Relaxed structures: amorphous Co70B25Ga5

A learned potential made each cell by melting and quenching, and DFT then relaxed it at 0 K.

A cell of the glass, with its volume free (25 B, 70 Co and 5 Ga atoms), relaxed in r2SCAN:
100
Lattice="9.8645 0 0 0 9.8645 0 0 0 9.8645" pbc="T T T"
Co 3.935 3.665 0.007
B 1.645 7.04 0.135
Co 8.512 1.049 0.226
B 9.334 3.937 0.163
B 5.737 2.942 0.321
B 0.443 5.564 0.288
B 0.634 0.709 0.427
Co 2.459 1.637 0.366
Co 3.636 7.403 0.391
B 5.674 9.047 0.603
Co 1.451 3.862 0.737
Co 1.682 8.933 0.744
Co 6.154 1.095 1.143
Co 7.635 3.204 1.051
B 4.334 2.067 1.206
Co 3.974 9.802 1.24
Ga 4.584 5.453 1.431
Co 9.803 7.208 1.422
Co 2.001 5.857 1.733
Ga 7.397 6.39 1.8
Co 7.433 8.913 1.774
Ga 9.853 2.31 1.877
Co 9.265 4.79 2.027
Co 9.65 9.694 2.038
B 3.013 8.223 2.15
Co 5.193 7.792 2.25
Co 5.665 3.348 2.389
Co 3.155 3.491 2.427
Co 2.014 0.831 2.608
Co 7.754 1.377 2.772
B 7.409 4.356 2.817
B 9.069 7.853 3.149
Co 4.322 1.564 3.158
Co 1.265 8.388 3.317
Co 1.134 3.669 3.371
Co 3.372 6.622 3.405
Co 5.918 9.714 3.374
Co 5.761 5.682 3.538
Ga 0.679 6.066 3.798
Co 7.121 7.676 3.911
Co 3.504 9.22 3.86
Co 8.605 3.207 4.068
Co 8.464 9.505 4.083
Co 0.29 1.258 4.216
B 6.594 4.069 4.423
Co 4.473 3.788 4.478
Co 8.091 5.568 4.498
Co 6.286 2.039 4.659
B 4.806 0.616 4.942
Co 2.713 1.694 4.917
Co 5.031 7.658 4.937
Co 2.43 4.776 4.991
B 8.134 1.454 5.116
B 4.205 5.827 5.14
B 1.069 2.86 5.165
Co 9.432 7.582 5.272
Co 2.407 7.577 5.372
Co 0.077 4.522 5.686
Co 6.605 9.503 5.682
B 7.473 7.225 5.79
Co 1.477 9.655 5.782
B 5.747 3.45 6.041
Co 6.074 5.558 6.12
Co 7.694 3.77 6.222
Co 9.033 0.064 6.273
Co 3.884 9.337 6.329
Co 4.527 1.95 6.504
Co 9.578 2.267 6.602
Co 3.989 4.479 6.797
Co 1.391 6.115 6.765
Co 1.964 3.34 6.893
B 0.479 8.179 6.941
Co 7.031 1.612 6.98
Co 8.552 5.911 6.991
Co 3.834 6.78 7.072
Ga 5.988 7.727 7.302
B 5.442 0.331 7.363
Co 8.282 8.216 7.521
Co 2.45 1.069 7.62
B 3.645 2.897 8.041
B 7.065 5.003 7.984
B 8.588 1.077 8.103
Co 5.768 3.449 8.127
Co 2.244 8.201 8.087
Co 0.373 4.535 8.25
Co 0.378 9.707 8.397
Co 8.188 3.256 8.508
Co 0.214 6.987 8.626
Co 5.151 5.703 8.735
Co 4.527 8.853 8.703
Co 6.773 9.785 8.809
Co 0.482 2.206 8.892
B 2.173 3.309 8.882
Co 2.543 5.553 8.909
Co 4.669 1.391 9.009
B 6.831 1.93 9.185
B 2.894 9.78 9.273
Co 8.248 5.639 9.498
Co 6.458 7.414 9.68
Co 8.687 8.526 9.781

A cell of the glass, with its volume free (25 B, 70 Co and 5 Ga atoms), relaxed in r2SCAN:
100
Lattice="9.8662 0 0 0 9.8662 0 0 0 9.8662" pbc="T T T"
Co 7.689 1.72 0
Co 3.997 0.386 0.101
Co 2.117 2.069 0.139
Co 1.913 4.506 0.177
Co 4.151 3.552 0.517
Co 7.415 8.005 0.634
B 5.294 8.666 0.807
Co 0.097 0.94 0.873
Co 7.912 4.131 0.948
Co 3.373 7.86 0.905
B 1.913 6.394 1.037
B 8.234 9.816 0.987
Co 5.667 5.225 1.09
Co 9.77 5.884 1.148
Co 9.828 8.375 1.233
Co 0.28 3.26 1.387
B 7.512 6.14 1.376
Co 6.05 2.618 1.627
Co 2.075 9.805 1.638
Co 6.346 0.229 1.702
B 2.368 3.532 1.879
Co 3.669 1.852 2.034
B 1.568 1.892 2.261
Co 3.278 5.455 2.308
Co 5.865 7.38 2.324
Ga 8.238 1.971 2.447
Co 4.247 9.418 2.569
B 8.969 4.383 2.656
Co 1.486 7.356 2.768
Ga 7.842 8.865 3.017
Co 1.011 4.932 3.078
Co 7.046 5.104 3.085
Co 8.787 6.696 3.133
Co 0.153 0.061 3.175
Co 4.841 3.762 3.231
B 5.111 5.79 3.302
B 2.488 8.934 3.431
Ga 5.484 1.427 3.671
Co 3.84 7.464 3.835
Co 2.375 0.965 3.891
Co 0.292 2.634 3.873
Co 2.685 3.316 3.908
B 2.267 6.135 4.182
Co 5.861 9.064 4.425
Co 7.058 3.113 4.543
Co 8.97 4.611 4.629
B 5.828 4.781 4.693
Co 8.195 1.046 4.762
Co 6.281 6.802 4.815
B 0.347 0.957 4.977
Co 3.88 5.307 4.97
Co 0.46 6.636 4.985
Co 1.233 8.933 5.022
B 3.74 1.972 5.148
B 8.28 6.403 5.22
Co 8.638 8.447 5.18
Co 1.397 4.53 5.501
B 4.599 7.889 5.635
Co 3.621 9.684 5.837
B 7.171 9.653 5.867
Co 5.719 1.214 5.984
Co 1.794 1.95 5.995
B 3.057 3.547 6.019
Co 2.683 7.26 6.077
Co 5.025 3.538 6.199
Co 9.174 2.839 6.259
Co 7.081 4.83 6.292
B 6.923 2.743 6.537
Co 0.082 0.37 6.849
B 3.967 1.769 6.863
B 1.293 6.011 6.911
Co 5.113 6.381 6.88
B 1.918 9.139 6.903
Co 9.283 5.348 7.045
Co 7.564 7.037 6.977
Co 0.339 7.84 7.032
Co 5.817 8.78 6.966
B 8.254 8.934 7.127
Co 7.678 1.095 7.441
Co 3.128 5.237 7.357
Co 1.243 3.683 7.677
B 4.626 0.341 7.802
Co 2.579 0.843 7.966
Co 3.558 8.306 8.129
Co 3.382 3.135 8.267
Co 7.732 3.481 8.251
Co 5.586 2.165 8.356
Co 5.351 4.632 8.391
B 7.219 8.238 8.503
Co 9.829 1.974 8.607
Co 1.619 6.639 8.861
Ga 9.193 7.094 9.022
Co 8.794 9.492 8.97
Co 7.33 5.713 9.094
Co 5.495 7.246 9.135
Co 9.595 4.45 9.165
Ga 1.393 9.143 9.235
Co 6.178 9.799 9.17
Co 3.733 5.853 9.602
B 6.321 3.516 9.767

A cell of the glass, with its volume free (25 B, 70 Co and 5 Ga atoms), relaxed in r2SCAN:
100
Lattice="9.868 0 0 0 9.868 0 0 0 9.868" pbc="T T T"
Co 2.461 0.199 0.274
Co 0.104 3.737 0.3
Co 1.711 7.677 0.327
Co 6.546 8.675 0.315
Co 3.941 6.4 0.427
Co 3.981 3.812 0.478
Co 7.621 2.729 0.69
B 6.102 4.131 0.86
B 6.158 0.843 0.972
B 1.361 1.701 1.046
Co 6.345 6.253 1.109
B 3.279 1.967 1.205
Co 8.318 5.021 1.169
B 3.556 8.25 1.186
Co 7.953 0.463 1.682
B 2.765 5.26 1.663
Co 8.649 7.512 1.709
Co 0.412 9.729 1.74
Co 4.455 0.054 1.75
Co 0.723 5.805 1.776
Co 1.949 3.446 1.911
Co 5.371 2.412 1.952
Co 9.622 2.235 2.105
B 2.242 8.967 2.104
B 0.766 7.823 2.346
B 7.048 8.498 2.258
Co 5.073 7.635 2.44
Co 4.628 5.053 2.541
Co 2.737 7.085 2.63
Co 2.393 1.053 2.775
Ga 7.255 3.669 2.874
B 8.393 5.857 2.905
Co 9.691 4.285 3.299
Co 6.101 9.593 3.525
B 0.375 0.873 3.556
B 4.424 1.01 3.585
Co 3.765 2.997 3.731
Co 2.23 5.025 3.687
Co 8.663 9.235 3.746
Co 7.048 7.132 3.788
Co 9.751 6.856 3.997
Co 1.265 8.996 3.98
Co 3.701 8.962 4.04
Co 8.584 1.877 4.153
Co 1.278 2.702 4.241
Co 6.015 2.096 4.276
Co 4.44 6.44 4.527
Co 5.745 4.503 4.653
B 7.305 0.578 4.785
Co 8.083 5.158 4.817
B 5.481 8.125 4.757
B 7.423 3.234 5.076
Ga 2.197 7.049 5.126
Co 2.906 1.122 5.168
Ga 0.741 4.921 5.537
Ga 3.37 4.479 5.645
B 8.241 7.066 5.57
Co 5.141 0.392 5.688
Co 0.472 0.89 5.665
Co 7.131 8.767 5.761
Co 9.659 8.446 5.872
Co 9.237 3.12 6.035
Co 6.348 6.434 6.182
Co 4.78 2.709 6.319
Co 2.194 9.004 6.286
Co 7.133 1.652 6.48
Co 4.421 8.128 6.512
Co 7.076 4.134 6.743
Co 2.099 2.598 6.76
B 4.411 6.131 6.835
Co 8.964 5.757 7.019
Co 8.762 0.223 7.446
B 0.175 2.086 7.542
Co 3.592 0.665 7.58
B 5.498 1.476 7.743
B 5.619 5.11 7.655
Co 7.947 7.737 7.828
Co 6.025 9.351 7.778
Co 0.729 4.117 7.943
B 1.056 6.066 7.925
Co 0.602 7.991 7.902
Co 1.246 0.521 7.981
Co 3.696 4.574 8.029
Co 2.855 6.894 7.991
B 3.965 2.589 8.168
Co 8.38 3.005 8.305
B 2.421 8.812 8.343
Co 5.664 6.99 8.562
Co 5.849 3.294 8.69
Co 7.41 5.218 8.861
Co 7.136 1.032 9.063
Co 2.209 2.518 9.198
Co 4.221 8.698 9.237
Co 9.592 6.237 9.417
B 5.338 5.143 9.474
Co 4.642 1.349 9.638
Co 9.661 1.436 9.614
Co 1.968 5.206 9.647
Ga 9.107 8.958 9.642
B 7.724 7.022 9.74

A cell of the glass, with its volume free (25 B, 70 Co and 5 Ga atoms), relaxed in r2SCAN:
100
Lattice="9.8747 0 0 0 9.8747 0 0 0 9.8747" pbc="T T T"
Ga 3.505 8.885 0.147
Co 8.989 0.699 0.229
B 4.904 2.046 0.176
Co 9.595 4.467 0.309
Co 8.431 6.536 0.263
Co 6.848 4.812 0.585
Co 4.85 6.506 0.74
Co 2.178 6.927 0.659
Co 0.919 2.37 0.817
B 3.274 5.211 0.752
Co 1.575 0.072 0.933
B 0.35 6.442 0.998
Co 6.683 0.824 1.248
Co 8.24 2.699 1.368
Co 4.107 0.85 1.576
Co 3.309 3.308 1.665
Co 5.443 8.722 1.657
B 5.098 4.867 1.85
B 8.231 9.573 1.772
Co 5.677 2.911 1.924
B 8.452 4.631 1.92
Co 1.49 4.831 1.884
B 2.287 1.516 2.092
B 0.035 3.52 2.127
Co 0.107 8.394 2.052
Ga 7.385 7.372 2.166
Co 2.928 8.427 2.394
B 1.349 6.731 2.505
Co 9.584 1.031 2.675
Co 3.369 6.012 2.682
B 5.611 1.063 2.987
Co 6.938 5.093 3.046
Co 9.323 6.07 2.965
Co 1.441 2.773 3.375
Co 7.357 2.004 3.482
B 2.82 4.241 3.518
Co 7.074 9.48 3.47
Co 3.778 1.995 3.601
Co 5.389 7.106 3.554
Co 1.877 0.194 3.7
Co 9.046 3.623 3.821
Co 4.816 4.235 3.842
Co 4.529 9.579 3.916
B 3.561 7.574 4.02
Co 1.594 7.538 4.309
Ga 9.284 8.906 4.384
Co 1.151 5.101 4.473
Co 7.584 7.022 4.549
B 8.737 5.326 4.812
B 5.918 5.6 4.887
B 5.996 8.623 4.913
Co 7.003 3.789 4.988
Co 0.046 1.463 5.119
Co 3.499 5.856 5.129
Co 5.392 2.131 5.28
B 1.025 3.204 5.334
Co 3.008 3.41 5.339
Co 7.555 1.063 5.601
Co 3.543 8.501 5.729
Co 1.186 9.29 5.909
Ga 3.153 1.046 5.975
Co 9.732 6.763 5.988
Co 5.684 7.164 6.192
Co 7.608 8.725 6.208
Co 9.301 3.846 6.305
Co 7.464 5.641 6.451
Co 5.185 4.649 6.618
Co 5.417 9.796 6.569
B 8.858 1.919 6.823
Co 1.62 4.865 6.781
Co 2.12 7.139 6.816
B 4.043 6.384 6.926
Co 7.135 3.029 7.115
Co 1.251 2.24 7.238
Co 9.598 0.182 7.601
B 0.532 8.121 7.554
Co 5.127 2.03 7.707
Ga 3.335 3.488 7.656
Co 7.375 0.699 8.02
Co 8.401 7.48 7.963
Co 4.254 8.054 7.988
B 6.366 8.499 7.972
Co 2.193 9.648 8.061
B 0.329 4.2 8.156
B 6.276 4.336 8.414
Co 8.242 4.882 8.394
Co 6.169 6.387 8.526
Co 3.26 5.868 8.628
Co 0.619 6.198 8.65
Co 9.164 2.548 8.678
B 2.084 7.689 8.706
B 0.912 1.078 9.037
Co 5.371 0.212 9.174
Co 2.967 1.751 9.415
Co 1.949 4.075 9.438
Co 6.741 2.574 9.451
Co 0.202 8.448 9.507
Co 4.666 4.028 9.614
B 5.628 8.071 9.558
Co 7.5 8.724 9.861
